Relaxed structures: F-43m AlAs(110) on Cmcm BaCu4S3(011)

3 cells of AlAs(110) on 1 of BaCu4S3(011), with [1-10] along [100]; the film is strained by +2.8% and −2.0% in the plane and −0.6% along its normal. The learned potential PET-MAD placed the film on the substrate, for up to three pairs of terminations. DFT then relaxed up to 6 Å on each side of the interface, with the rest of the substrate held and the rest of the film rigid, and the same atoms of each slab alone.

The interface (27 Al, 27 As, 12 Ba, 48 Cu and 36 S atoms), relaxed in r2SCAN+rVV10:
150
Lattice="3.9271 0 0 0 17.4727 0 0 0 56" pbc="T T F"
S 1.961 13.079 7.336
S 3.926 16.684 7.279
Cu 1.958 15.527 7.359
Cu 3.924 14.066 7.456
S 0.043 3.868 7.746
Cu 0.033 6.077 7.936
Cu 2.007 4.534 8.478
Ba 1.966 1.136 8.801
S 0.027 7.955 8.999
Ba 1.986 10.475 9.117
Cu 0.002 15.836 9.418
Cu 1.956 13.907 9.464
Cu 1.991 6.909 9.606
Cu 0.062 4.926 10.062
S 0.017 12.422 10.524
S 1.965 15.871 10.566
S 0.005 1.511 11.229
S 2.015 5.187 11.309
Cu 1.98 12.669 11.778
Cu 3.885 3.587 12.028
Cu 0.01 10.682 12.015
S 1.973 9.51 12.152
Cu 1.964 1.686 12.357
Ba 0 7.228 12.914
Ba 0 16.042 12.969
Cu 1.964 4.112 13.526
S 1.964 13.684 13.762
Cu 0 12.591 13.889
Cu 0 2.18 14
Cu 1.964 10.878 13.973
S 1.964 0.769 14.523
S 0 4.357 14.599
S 1.964 7.269 15.401
S 0 10.856 15.477
Cu 0 0.747 16.028
Cu 1.964 9.445 16.001
Cu 1.964 16.507 16.111
S 0 15.414 16.238
Cu 0 7.514 16.474
Ba 1.964 13.056 17.031
Ba 1.964 4.397 17.086
Cu 0 9.939 17.643
S 0 2.039 17.879
Cu 1.964 0.946 18.007
Cu 1.964 8.008 18.117
Cu 0 16.706 18.09
S 0 6.597 18.64
S 1.964 10.184 18.716
S 0 13.096 19.518
S 1.964 16.683 19.594
Cu 1.964 6.575 20.145
Cu 0 15.273 20.118
Cu 0 4.862 20.228
S 1.964 3.768 20.356
Cu 1.964 13.341 20.591
Ba 0 1.411 21.148
Ba 0 10.225 21.203
Cu 1.964 15.767 21.76
S 1.964 7.867 21.996
Cu 0 6.774 22.124
Cu 1.964 5.06 22.207
Cu 0 13.835 22.234
S 1.964 12.425 22.758
S 0 16.012 22.833
S 1.964 1.451 23.636
S 0 5.038 23.711
Cu 1.964 3.627 24.235
Cu 1.964 10.689 24.345
Cu 0 12.402 24.262
S 0 9.596 24.473
Cu 0 1.696 24.709
Ba 1.964 7.238 25.266
Ba 1.964 16.052 25.321
Cu 3.914 4.136 25.879
Cu 1.929 12.759 26.02
S 3.921 13.866 26.001
Cu 1.948 2.212 26.368
Cu 0.382 10.605 26.417
S 0.018 0.795 26.941
S 1.95 4.388 27.014
S 2.303 11.055 27.418
Cu 2.031 0.476 28.23
S 0.05 7.648 28.2
Cu 0.112 16.253 28.281
Cu 1.317 9.477 28.697
S 2.08 15.281 28.683
Cu 2.007 7.023 29.133
Ba 0.143 12.84 29.142
Ba 3.872 3.416 29.319
Cu 3.347 8.933 30.164
S 1.888 0.822 30.426
S 1.979 10.767 30.578
Cu 2.785 16.201 30.689
S 1.855 5.415 30.82
Cu 3.834 6.658 31.055
Cu 3.853 1.016 31.434
As 3.755 14.569 32.322
As 3.776 8.486 32.64
Al 1.806 9.922 32.649
As 3.828 2.946 32.791
Al 1.865 4.339 32.861
Al 1.768 15.91 32.925
As 1.724 11.642 34.482
Al 3.675 13.127 34.479
As 1.799 0.035 34.721
Al 3.768 1.5 34.7
Al 3.776 7.254 34.714
As 1.815 5.832 34.765
As 3.737 8.785 36.639
Al 1.768 10.26 36.584
As 3.736 14.512 36.564
As 3.754 2.906 36.692
Al 1.792 4.354 36.682
Al 1.776 15.987 36.663
As 1.779 0.001 38.629
Al 3.741 1.467 38.628
As 1.779 5.825 38.629
Al 3.741 7.292 38.628
As 1.779 11.649 38.629
Al 3.741 13.116 38.628
As 3.742 2.913 40.62
Al 1.777 4.379 40.62
As 3.742 8.737 40.62
Al 1.777 10.204 40.62
As 3.742 14.561 40.62
Al 1.777 16.028 40.62
As 1.779 0.001 42.611
Al 3.741 1.467 42.611
As 1.779 5.825 42.611
Al 3.741 7.292 42.611
As 1.779 11.649 42.611
Al 3.741 13.116 42.611
As 3.744 2.886 44.617
Al 1.78 4.363 44.579
As 3.744 8.71 44.617
Al 1.78 10.187 44.579
As 3.744 14.534 44.617
Al 1.78 16.012 44.579
As 1.784 0.008 46.568
As 1.784 5.832 46.568
As 1.784 11.656 46.568
Al 3.749 1.477 46.678
Al 3.749 7.301 46.678
Al 3.749 13.126 46.678
Al 1.781 3.938 48.078
Al 1.781 9.762 48.078
Al 1.781 15.587 48.078
As 3.746 2.752 48.774
As 3.746 8.576 48.774
As 3.746 14.4 48.774

The strained slab of F-43m AlAs(110) alone (27 Al and 27 As atoms), relaxed in r2SCAN+rVV10:
54
Lattice="3.9271 0 0 0 17.4727 0 0 0 30.24" pbc="T T F"
As 3.739 2.749 6.95
As 3.739 8.573 6.951
As 3.739 14.398 6.95
Al 1.775 3.945 7.644
Al 1.775 9.769 7.644
Al 1.775 15.594 7.644
Al 3.74 1.479 9.058
Al 3.74 7.303 9.058
Al 3.74 13.127 9.058
As 1.777 0.007 9.16
As 1.777 5.831 9.16
As 1.777 11.655 9.16
As 3.741 2.881 11.118
As 3.741 8.706 11.118
As 3.741 14.53 11.118
Al 1.777 4.363 11.157
Al 1.777 10.187 11.157
Al 1.777 16.011 11.157
Al 3.739 1.46 13.129
As 1.777 5.818 13.129
Al 3.739 7.285 13.129
As 1.777 11.642 13.129
Al 3.739 13.109 13.129
As 1.777 17.466 13.129
As 3.741 2.906 15.12
Al 1.776 4.372 15.12
As 3.741 8.73 15.12
Al 1.776 10.197 15.12
As 3.741 14.554 15.12
Al 1.776 16.021 15.12
Al 3.739 1.46 17.111
As 1.777 5.818 17.112
Al 3.739 7.285 17.111
As 1.777 11.642 17.112
Al 3.739 13.109 17.111
As 1.777 17.466 17.112
As 3.743 2.879 19.118
Al 1.779 4.356 19.08
As 3.743 8.703 19.118
Al 1.779 10.18 19.08
As 3.743 14.527 19.118
Al 1.779 16.005 19.08
As 1.783 0.001 21.068
As 1.783 5.825 21.068
As 1.783 11.649 21.068
Al 3.747 1.47 21.179
Al 3.747 7.294 21.179
Al 3.747 13.118 21.179
Al 1.779 3.931 22.579
Al 1.779 9.755 22.579
Al 1.779 15.58 22.579
As 3.744 2.745 23.275
As 3.744 8.569 23.275
As 3.744 14.393 23.275
